Crystal record: AuIn2AsS2 (I-4m2)

AuIn2AsS2 was built from AgIn2AsS2 (I-4m2; itself a constructed crystal) by replacing Ag by Au.

Method
We optimised the atoms and lattice with plane-wave r2SCAN in VASP, keeping the symmetry. We then ran the hybrid B3LYP (VASP) on the result. For comparison we relaxed it with PBEsol (VASP) and the machine-learned potential PET-MAD-S 1.6+D3(BJ).

Computing times, on virtual CPUs of a shared AMD EPYC server
Method | k-points | One run
r2SCAN (VASP) | 6×6×6 | not given
r2SCAN (GPAW) | 6×6×6 | 4 min on 8 CPUs
PBEsol (VASP) | 6×6×6 | not given
MS2 (GPAW) | 6×6×6 | 3.9 min on 8 CPUs
mBEEF (VASP) | 6×6×6 | not given
B3LYP (VASP) | 3×3×3 | not given
HSE06 (VASP) | 4×4×4 | not given
PET-MAD-S 1.6+D3(BJ) | n/a | under 1 s on 1 CPU
One run is the wall time to compute the 6-atom cell from scratch, at fixed geometry with those k-points, plus any analysis of its bands, orbitals and charges, which differs between methods. Semilocal runs correct the energies, forces and stresses of HSE06 (VASP) for a coarse k-mesh, and a single run's time leaves them out.

A machine-learned potential finds that this structure, once disturbed, distorts and gains at least 34 meV per atom. The formation energy's elemental references include the S8 molecule. B3LYP is a global hybrid with parameters that were fitted to molecules.

Properties
Property | Method and value
Band gap (eV) | r2SCAN gives 0.00, B3LYP gives 0.26, PBEsol gives 0.00
Formation energy (eV/atom) | r2SCAN gives −0.371, PBEsol gives −0.233, PET-MAD-S 1.6+D3(BJ) gives −0.385
Volume per atom (Å³) | r2SCAN gives 25.56, PBEsol gives 25.11, PET-MAD-S 1.6+D3(BJ) gives 25.08
Highest TO phonon at Γ (cm⁻¹) | PBEsol gives 288, PET-MAD-S 1.6+D3(BJ) gives 294

It has no band gap in r2SCAN.

Stability
At 0 K, PBEsol finds it unstable, with imaginary vibration at the zone centre (down to 30i cm⁻¹).

Structure
The crystal is tetragonal (I-4m2). Its primitive cell in extended XYZ format, in Å:
6
Lattice="0 -4.1937 0 -4.1937 0 0 2.0968 -2.0968 -8.721" pbc="T T T"
S -2.097 -4.194 -7.336
S -2.097 -4.194 -1.385
As 0 -2.097 -4.361
Au 0 0 0
In -2.097 -2.097 -2.805
In 0 -4.194 -5.916

In has 2 As at 2.61 and 2 S at 2.53 Å; Au has 4 S at 2.51 Å.